Relaxed structures: Nb(110) on HfO2(101) (tetragonal zirconia structure)

The metal film is strained to fit the substrate, and the learned potential PET-MAD placed it. DFT then relaxed the substrate's upper half and the film's two nearest planes, with the rest of the film rigid.

The substrate's slab alone (18 Hf and 36 O atoms), relaxed in r2SCAN+rVV10:
54
Lattice="-6.2853 3.5686 0 -6.2853 -7.1372 0 0 0 27.7098" pbc="T T F"
O -7.322 -5.54 5.5
O -7.322 -1.971 5.5
O -7.322 1.598 5.5
O -10.786 -3.613 5.749
O -4.501 -3.613 5.749
O -4.501 -0.045 5.749
Hf -5.469 -5.418 6.359
Hf -8.534 -3.506 6.448
Hf -5.469 -1.849 6.359
Hf -8.534 0.063 6.448
Hf -2.248 0.063 6.448
Hf -5.469 1.719 6.359
O -9.366 -5.347 7.045
O -9.366 -1.779 7.045
O -3.081 -1.779 7.045
O -6.664 -3.693 7.266
O -6.664 -0.125 7.266
O -0.379 -0.125 7.266
O -5.237 -5.47 8.417
O -5.237 -1.901 8.417
O -5.237 1.667 8.417
O -8.788 -3.569 8.719
O -8.788 0 8.719
O -2.503 0 8.719
Hf -6.492 -3.569 9.303
Hf -9.635 -1.784 9.303
Hf -3.35 -1.784 9.303
Hf -6.492 0 9.303
Hf -0.207 0 9.303
Hf -3.349 1.784 9.303
O -7.377 -5.363 9.904
O -7.376 -1.791 9.908
O -7.382 1.776 9.896
O -10.893 -3.669 10.182
O -4.607 -3.67 10.185
O -4.61 -0.102 10.183
O -9.482 -1.884 11.345
O -3.2 -1.876 11.347
O -3.203 1.69 11.342
O -6.76 -3.588 11.552
O -6.747 -0.006 11.565
O -0.467 -0.017 11.559
Hf -7.617 -5.338 12.155
Hf -10.67 -3.626 12.247
Hf -4.387 -3.633 12.243
Hf -7.599 -1.768 12.152
Hf -4.394 -0.049 12.244
Hf -7.619 1.807 12.156
O -5.348 -5.397 12.863
O -5.365 -1.826 12.856
O -5.341 1.744 12.868
O -8.8 -3.702 13.092
O -8.806 -0.128 13.085
O -2.518 -0.111 13.088

The substrate's slab alone (18 Hf and 36 O atoms), relaxed in r2SCAN+rVV10:
54
Lattice="-6.2853 3.5686 0 -6.2853 -7.1372 0 0 0 27.7098" pbc="T T F"
O -7.322 -5.54 5.5
O -7.322 -1.971 5.5
O -7.322 1.598 5.5
O -10.786 -3.613 5.749
O -4.501 -3.613 5.749
O -4.501 -0.045 5.749
Hf -5.469 -5.418 6.359
Hf -8.534 -3.506 6.448
Hf -5.469 -1.849 6.359
Hf -8.534 0.063 6.448
Hf -2.248 0.063 6.448
Hf -5.469 1.719 6.359
O -9.366 -5.347 7.045
O -9.366 -1.779 7.045
O -3.081 -1.779 7.045
O -6.664 -3.693 7.266
O -6.664 -0.125 7.266
O -0.379 -0.125 7.266
O -5.237 -5.47 8.417
O -5.237 -1.901 8.417
O -5.237 1.667 8.417
O -8.788 -3.569 8.719
O -8.788 0 8.719
O -2.503 0 8.719
Hf -6.492 -3.569 9.303
Hf -9.635 -1.784 9.303
Hf -3.35 -1.784 9.303
Hf -6.492 0 9.303
Hf -0.207 0 9.303
Hf -3.349 1.784 9.303
O -7.376 -5.357 9.901
O -7.376 -1.789 9.901
O -7.376 1.78 9.901
O -10.897 -3.685 10.186
O -4.611 -3.685 10.186
O -4.611 -0.117 10.186
O -9.482 -1.906 11.343
O -3.196 -1.906 11.343
O -3.196 1.662 11.343
O -6.76 -3.57 11.559
O -6.76 -0.001 11.559
O -0.474 -0.001 11.559
Hf -7.607 -5.303 12.152
Hf -10.673 -3.631 12.246
Hf -4.387 -3.631 12.246
Hf -7.607 -1.734 12.152
Hf -4.387 -0.062 12.246
Hf -7.607 1.835 12.152
O -5.352 -5.398 12.862
O -5.352 -1.83 12.862
O -5.352 1.739 12.862
O -8.81 -3.742 13.096
O -8.81 -0.173 13.096
O -2.524 -0.173 13.096

The strained film alone (36 Nb atoms), relaxed in r2SCAN+rVV10:
36
Lattice="-6.2853 3.5686 0 -6.2853 -7.1372 0 0 0 27.7098" pbc="T T F"
Nb -5.602 -5.918 15.2
Nb -8.396 -5.521 15.2
Nb -3.507 -3.539 15.2
Nb -6.301 -3.142 15.2
Nb -9.094 -2.746 15.2
Nb -1.412 -1.16 15.2
Nb -4.206 -0.763 15.2
Nb -6.999 -0.367 15.2
Nb -4.904 2.012 15.2
Nb -4.553 -4.729 17.482
Nb -7.347 -4.333 17.482
Nb -10.14 -3.936 17.482
Nb -2.458 -2.35 17.482
Nb -5.252 -1.954 17.482
Nb -8.045 -1.557 17.482
Nb -0.363 0.029 17.482
Nb -3.157 0.426 17.482
Nb -5.95 0.822 17.482
Nb -5.599 -5.919 19.833
Nb -8.393 -5.523 19.833
Nb -3.504 -3.54 19.833
Nb -6.298 -3.144 19.833
Nb -9.091 -2.747 19.833
Nb -1.409 -1.161 19.833
Nb -4.202 -0.765 19.833
Nb -6.996 -0.368 19.833
Nb -4.901 2.011 19.833
Nb -4.552 -4.73 22.164
Nb -7.345 -4.333 22.164
Nb -10.139 -3.937 22.164
Nb -2.457 -2.351 22.164
Nb -5.25 -1.954 22.164
Nb -8.043 -1.558 22.164
Nb -0.361 0.028 22.164
Nb -3.155 0.425 22.164
Nb -5.948 0.821 22.164
